Relaxed structures: P-4m2 InGaSb2(100) [zincblende (110)] on F-43m GaSb(110)

1 cell of InGaSb2(100) on 1 of GaSb(110), with [010] along [1-10]; the film is strained by −2.8% and −4.4% in the plane and +2.9% along its normal. The learned potential PET-MAD placed the film on the substrate, for up to three pairs of terminations. DFT then relaxed up to 6 Å on each side of the interface, with the rest of the substrate held and the rest of the film rigid, and the same atoms of each slab alone.

The strained slab of P-4m2 InGaSb2(100) [zincblende (110)] alone (5 Ga, 5 In and 10 Sb atoms), relaxed in r2SCAN+rVV10:
20
Lattice="4.3202 0 0 0 6.1097 0 0 0 34.56" pbc="T T F"
Sb 0 4.74 6.657
Ga 2.16 3.564 7.593
In 0.005 6.092 9.154
Sb 2.165 1.708 9.441
Sb 0.005 4.613 11.566
Ga 2.166 3.125 11.682
In 0.004 0.026 13.918
Sb 2.165 1.731 13.917
Ga 2.166 3.092 16.203
Sb 0.006 4.563 16.206
In 0.004 0.026 18.493
Sb 2.165 1.731 18.491
Ga 2.166 3.092 20.778
Sb 0.006 4.563 20.78
In 0.004 0.026 23.067
Sb 2.165 1.731 23.065
Sb 0.009 4.522 25.336
Ga 2.169 3.027 25.417
In 4.31 0.48 27.156
Sb 2.152 2.008 27.89

The interface (16 Ga, 5 In and 21 Sb atoms), relaxed in r2SCAN+rVV10:
42
Lattice="4.3202 0 0 0 6.1097 0 0 0 60.48" pbc="T T F"
Sb 2.155 1.736 7.707
Ga 4.313 0.458 8.487
Ga 2.165 3.026 10.045
Sb 0.003 4.568 10.173
Ga 0.003 0.015 12.316
Sb 2.163 1.552 12.28
Ga 2.16 3.055 14.461
Sb 0 4.582 14.461
Ga 0 0 16.621
Sb 2.16 1.527 16.621
Ga 2.16 3.055 18.781
Sb 0 4.582 18.781
Ga 0 0 20.942
Sb 2.16 1.527 20.942
Ga 2.16 3.055 23.102
Sb 0 4.582 23.102
Sb 2.161 1.515 25.245
Ga 0.001 6.098 25.274
Ga 2.16 3.057 27.38
Sb 4.32 4.572 27.444
Sb 2.164 1.506 29.499
Ga 0.003 0.011 29.6
In 2.164 3.072 31.804
Sb 0.004 4.784 31.878
Ga 0.007 0.043 34.147
Sb 2.167 1.514 34.106
In 2.165 3.081 36.394
Sb 0.006 4.785 36.412
Ga 0.007 0.045 38.682
Sb 2.168 1.517 38.684
In 2.166 3.09 40.971
Sb 0.007 4.794 40.969
Ga 0.007 0.045 43.256
Sb 2.168 1.517 43.258
In 2.166 3.09 45.545
Sb 0.007 4.794 45.544
Ga 0.007 0.045 47.83
Sb 2.168 1.517 47.833
Sb 0.011 4.74 50.042
In 2.171 2.991 50.244
Ga 4.318 0.493 51.871
Sb 2.16 1.68 52.773

The strained slab of P-4m2 InGaSb2(100) [zincblende (110)] alone (5 Ga, 5 In and 10 Sb atoms), relaxed in r2SCAN+rVV10:
20
Lattice="4.3202 0 0 0 6.1097 0 0 0 34.56" pbc="T T F"
Sb 0 5.092 6.659
In 2.16 3.562 7.405
Ga 0.006 6.108 9.131
Sb 2.166 1.504 9.239
In 2.166 3.104 11.522
Sb 0.006 4.817 11.482
Ga 0.007 0.045 13.791
Sb 2.168 1.517 13.793
In 2.166 3.09 16.08
Sb 0.007 4.794 16.078
Ga 0.007 0.045 18.365
Sb 2.168 1.517 18.367
In 2.166 3.09 20.654
Sb 0.007 4.794 20.653
Ga 0.007 0.045 22.939
Sb 2.168 1.517 22.941
Sb 0.011 4.74 25.151
In 2.171 2.991 25.353
Ga 4.318 0.493 26.98
Sb 2.16 1.68 27.882
